Relaxed structures: Cmce Ga(001) on Im-3m W(111)

1 cell of Ga(001) on 1 of W(111), with [100] along [10-1]; the film is strained by +2.3% and +0.1% in the plane and −0.2% along its normal. The learned potential PET-MAD placed the film on the substrate, for up to three pairs of terminations. DFT then relaxed up to 6 Å on each side of the interface, with the rest of the substrate held and the rest of the film rigid, and the same atoms of each slab alone.

The interface (Ga12W13), relaxed in r2SCAN+rVV10:
25
Lattice="4.4673 0 0 -2.2336 3.8688 0 0 0 38.4" pbc="T T F"
W -2.229 3.865 7.673
W 2.24 1.286 8.403
W 0.004 2.573 9.191
W -2.23 3.867 10.16
W 2.237 1.288 11.076
W 0.002 2.579 11.986
W 0 0 12.909
W 2.233 1.291 13.829
W 0 2.58 14.723
W 4.465 0.002 15.658
W 2.235 1.292 16.494
W -0.003 2.584 17.462
W -0.007 0.026 18.418
Ga 2.213 1.317 19.119
Ga -0.085 2.718 20.047
Ga 2.123 3.655 21.184
Ga 0.188 1.934 22.385
Ga 2.374 1.903 23.678
Ga 0.005 3.417 24.49
Ga 2.237 3.418 26.003
Ga 0.026 1.943 26.675
Ga 2.189 2.084 28.331
Ga -0.086 3.511 28.843
Ga 0.623 1.796 30.83
Ga -1.737 3.127 30.847

The strained slab of Cmce Ga(001) alone (Ga12), relaxed in r2SCAN+rVV10:
12
Lattice="4.4673 0 0 -2.2336 3.8688 0 0 0 25.6" pbc="T T F"
Ga 1.686 1.988 7.146
Ga -0.435 3.313 7.117
Ga -2.076 3.744 9.167
Ga 0.113 2.301 9.684
Ga 2.248 2.135 11.338
Ga 0.025 3.618 12.046
Ga 2.258 3.619 13.56
Ga 0.046 2.144 14.232
Ga 2.209 2.285 15.887
Ga -0.065 3.712 16.399
Ga 0.643 1.997 18.386
Ga -1.716 3.328 18.404
